Relaxed structures: CaRhBi

Films of CaRhBi were cut with (001), (010), (100) or (110) faces. Each has the bulk's composition, and bare surfaces. Indices refer to the conventional cell of the ordered crystal (Pnma). The in-plane lattice was held at the bulk's, and all atoms relaxed.

CaRhBi (Pnma), relaxed in PBEsol:
{"group": "Pnma", "cell": {"a": 7.296, "b": 4.669, "c": 7.929}, "sites": [["Bi", "4c", 0.1846, 0.25, 0.4144], ["Ca", "4c", 0.0151, 0.25, 0.8021], ["Rh", "4c", 0.2004, 0.75, 0.5891]]}

The (001) surface of CaRhBi (Pnma), 15.9 Å film, relaxed in r2SCAN (doubtful: the cells may differ in a second way, such as a distortion that only some of them made, so their differences needn't come from the stated change):
24
Lattice="7.4047 0 0 0 4.7077 0 0 0 28.0295" pbc="T T F"
Ca 3.731 3.531 6.75
Bi 1.469 1.177 7.146
Rh 6.275 1.177 7.86
Rh 1.146 3.531 8.532
Bi 5.878 3.531 9.017
Ca 3.709 1.177 9.646
Ca 0.05 1.177 10.466
Bi 2.119 3.531 11.165
Rh 4.779 3.531 11.566
Rh 2.601 1.177 12.519
Bi 5.294 1.177 12.894
Ca 7.377 3.531 13.628
Ca 3.675 3.531 14.401
Bi 1.591 1.177 15.136
Rh 6.303 1.177 15.511
Rh 1.077 3.531 16.464
Bi 5.821 3.531 16.865
Ca 3.753 1.177 17.564
Ca 0.006 1.177 18.384
Bi 2.176 3.531 19.012
Rh 4.849 3.531 19.497
Rh 2.573 1.177 20.17
Bi 5.171 1.177 20.883
Ca 0.028 3.531 21.279

The (001) surface of CaRhBi (Pnma), 15.9 Å film, relaxed in PBEsol (doubtful: this method may have relaxed the cell to another structure than the given one):
24
Lattice="7.2959 0 0 0 4.6691 0 0 0 28.0295" pbc="T T F"
Ca 3.562 3.502 6.736
Bi 1.179 1.167 7.325
Rh 5.712 1.167 7.542
Rh 1.486 3.502 8.747
Bi 6.001 3.502 8.733
Ca 3.736 1.167 9.631
Ca 0.109 1.167 10.494
Bi 2.334 3.502 11.335
Rh 5.158 3.502 11.313
Rh 2.235 1.167 12.736
Bi 5.035 1.167 12.719
Ca 7.228 3.502 13.609
Ca 3.58 3.502 14.421
Bi 1.387 1.167 15.311
Rh 5.883 1.167 15.294
Rh 1.51 3.502 16.716
Bi 5.982 3.502 16.694
Ca 3.757 1.167 17.536
Ca 0.088 1.167 18.398
Bi 2.353 3.502 19.297
Rh 5.134 3.502 19.283
Rh 2.064 1.167 20.488
Bi 4.827 1.167 20.704
Ca 7.21 3.502 21.294

The (010) surface of CaRhBi (Pnma), 9.3 Å film, relaxed in r2SCAN:
24
Lattice="7.9527 0 0 0 7.4047 0 0 0 20.0039" pbc="T T F"
Bi 6.941 2.329 6.105
Bi 4.988 6.032 6.105
Ca 2.532 3.611 6.618
Ca 1.444 7.313 6.618
Rh 4.569 1.188 6.899
Rh 7.36 4.89 6.899
Rh 0.518 2.455 8.403
Rh 3.459 6.157 8.403
Ca 6.429 0.089 8.656
Ca 5.5 3.791 8.656
Bi 3.109 1.428 9.055
Bi 0.867 5.131 9.055
Bi 7.085 2.274 10.949
Bi 4.844 5.976 10.949
Ca 2.453 3.614 11.347
Ca 1.523 7.316 11.347
Rh 4.494 1.248 11.601
Rh 7.435 4.95 11.601
Rh 0.592 2.515 13.105
Rh 3.384 6.217 13.105
Ca 6.509 0.091 13.386
Ca 5.421 3.794 13.386
Bi 2.965 1.373 13.899
Bi 1.012 5.075 13.899

The (010) surface of CaRhBi (Pnma), 9.3 Å film, relaxed in PBEsol:
24
Lattice="7.9286 0 0 0 7.2959 0 0 0 20.0039" pbc="T T F"
Bi 6.889 2.276 6.116
Bi 5.004 5.924 6.116
Ca 2.515 3.544 6.642
Ca 1.449 7.192 6.642
Rh 4.537 1.158 6.922
Rh 7.356 4.806 6.922
Rh 0.51 2.385 8.404
Rh 3.455 6.033 8.404
Ca 6.426 0.072 8.65
Ca 5.467 3.72 8.65
Bi 3.093 1.391 9.083
Bi 0.871 5.039 9.083
Bi 7.057 2.257 10.921
Bi 4.836 5.905 10.921
Ca 2.462 3.576 11.354
Ca 1.503 7.224 11.354
Rh 4.474 1.263 11.6
Rh 7.419 4.911 11.6
Rh 0.572 2.49 13.082
Rh 3.392 6.138 13.082
Ca 6.479 0.104 13.362
Ca 5.414 3.752 13.362
Bi 2.925 1.372 13.888
Bi 1.04 5.02 13.888

The (100) surface of CaRhBi (Pnma), 14.6 Å film, relaxed in r2SCAN:
24
Lattice="4.7077 0 0 0 7.9527 0 0 0 26.8668" pbc="T T F"
Bi 3.531 4.516 6.086
Rh 1.177 3.688 7.06
Ca 3.531 1.755 7.873
Ca 1.177 6.266 7.906
Rh 3.531 4.501 8.893
Bi 1.177 3.275 9.635
Rh 1.177 0.58 10.097
Bi 3.531 7.14 10.063
Ca 3.531 2.336 11.57
Ca 1.177 5.647 11.745
Bi 1.177 0.719 12.984
Rh 3.531 7.294 12.957
Rh 1.177 3.317 13.91
Bi 3.531 4.695 13.883
Ca 3.531 1.671 15.122
Ca 1.177 6.313 15.296
Bi 1.177 3.164 16.803
Rh 3.531 4.557 16.77
Bi 3.531 7.251 17.232
Rh 1.177 0.524 17.974
Ca 3.531 2.289 18.961
Ca 1.177 5.732 18.994
Rh 3.531 7.664 19.807
Bi 1.177 0.539 20.781

The (100) surface of CaRhBi (Pnma), 14.6 Å film, relaxed in PBEsol:
24
Lattice="4.6691 0 0 0 7.9286 0 0 0 26.8668" pbc="T T F"
Bi 3.502 4.509 6.171
Rh 1.167 3.678 7.145
Ca 3.502 1.753 7.948
Ca 1.167 6.254 7.976
Rh 3.502 4.496 8.965
Bi 1.167 3.269 9.712
Rh 1.167 0.58 10.136
Bi 3.502 7.114 10.125
Ca 3.502 2.326 11.603
Ca 1.167 5.628 11.773
Bi 1.167 0.706 12.98
Rh 3.502 7.26 12.993
Rh 1.167 3.295 13.874
Bi 3.502 4.671 13.887
Ca 3.502 1.663 15.094
Ca 1.167 6.29 15.264
Bi 1.167 3.149 16.742
Rh 3.502 4.544 16.731
Bi 3.502 7.233 17.155
Rh 1.167 0.532 17.902
Ca 3.502 2.289 18.891
Ca 1.167 5.717 18.919
Rh 3.502 7.643 19.722
Bi 1.167 0.545 20.696

The (110) surface of CaRhBi (Pnma), 7.9 Å film, relaxed in r2SCAN:
24
Lattice="8.7744 0 0 0 7.9527 0 0 0 20.4749" pbc="T T F"
Bi 3.115 4.823 6.421
Rh 7.369 0.615 7.054
Ca 1.736 1.895 7.139
Ca 6.184 5.96 7.103
Bi 4.867 1.068 7.822
Rh 1.186 4.579 8.245
Bi 0.196 7.115 8.482
Rh 3.976 3.552 8.674
Ca 7.554 2.474 9.121
Ca 3.202 6.494 9.346
Rh 6.455 7.595 9.647
Bi 5.795 4.947 10.209
Bi 1.853 3.006 10.266
Rh 1.194 0.358 10.828
Ca 4.446 1.458 11.129
Ca 0.095 5.479 11.354
Rh 3.673 4.4 11.801
Bi 7.453 0.838 11.993
Rh 6.463 3.374 12.23
Bi 2.782 6.885 12.653
Ca 5.913 6.058 13.336
Ca 1.465 1.993 13.372
Rh 0.28 7.337 13.421
Bi 4.534 3.13 14.054

The (110) surface of CaRhBi (Pnma), 7.9 Å film, relaxed in PBEsol:
24
Lattice="8.662 0 0 0 7.9286 0 0 0 20.4749" pbc="T T F"
Bi 3.05 4.855 6.478
Rh 7.27 0.621 7.083
Ca 6.127 5.95 7.123
Ca 1.657 1.924 7.154
Bi 4.77 1.086 7.806
Rh 1.13 4.567 8.285
Bi 0.202 7.11 8.518
Rh 3.919 3.563 8.7
Ca 7.425 2.477 9.124
Ca 3.176 6.487 9.373
Rh 6.338 7.588 9.639
Bi 5.743 4.954 10.199
Bi 1.807 2.975 10.276
Rh 1.213 0.341 10.836
Ca 4.375 1.442 11.102
Ca 0.126 5.451 11.351
Rh 3.632 4.366 11.775
Bi 7.349 0.819 11.957
Rh 6.42 3.362 12.19
Bi 2.781 6.843 12.669
Ca 5.893 6.004 13.321
Ca 1.424 1.979 13.352
Rh 0.281 7.307 13.392
Bi 4.501 3.074 13.997
